Relaxed crystal structures

Bi2Sb (P-3m1), relaxed in r2SCAN+rVV10:
{"group": "P-3m1", "cell": {"a": 4.497, "c": 5.545}, "sites": [["Sb", "1a", 0, 0, 0], ["Bi", "2d", "1/3", "2/3", 0.3247]]}

AuBi2 (P-3m1), relaxed in r2SCAN+rVV10:
{"group": "P-3m1", "cell": {"a": 4.267, "c": 5.305}, "sites": [["Au", "1a", 0, 0, 0], ["Bi", "2d", "1/3", "2/3", 0.2736]]}

Bi2Sb (Imma), relaxed in r2SCAN+rVV10:
{"group": "Imma", "cell": {"a": 4.419, "b": 19.127, "c": 4.841}, "sites": [["Sb", "4e", 0, 0.25, 0.0536], ["Bi", "8h", 0, 0.0856, 0.9634]]}

Bi2Sb (I4/mmm), relaxed in r2SCAN+rVV10:
{"group": "I4/mmm", "cell": {"a": 4.505, "c": 19.919}, "sites": [["Bi", "4e", 0, 0, 0.0751], ["Sb", "4e", 0, 0, 0.2572], ["Bi", "4e", 0, 0, 0.4033]]}

InBi2 (P-3m1), relaxed in r2SCAN+rVV10:
{"group": "P-3m1", "cell": {"a": 4.488, "c": 5.414}, "sites": [["In", "1a", 0, 0, 0], ["Bi", "2d", "1/3", "2/3", 0.3201]]}

Bi2As (Imma), relaxed in r2SCAN+rVV10:
{"group": "Imma", "cell": {"a": 4.175, "b": 18.254, "c": 4.981}, "sites": [["As", "4e", 0, 0.25, 0.093], ["Bi", "8h", 0, 0.09, 0.9652]]}

Bi2Sb (Pmma), relaxed in r2SCAN+rVV10:
{"group": "Pmma", "cell": {"a": 4.444, "b": 9.617, "c": 4.734}, "sites": [["Sb", "2e", 0.25, 0, 0.2044], ["Bi", "4k", 0.25, 0.3243, 0.279]]}
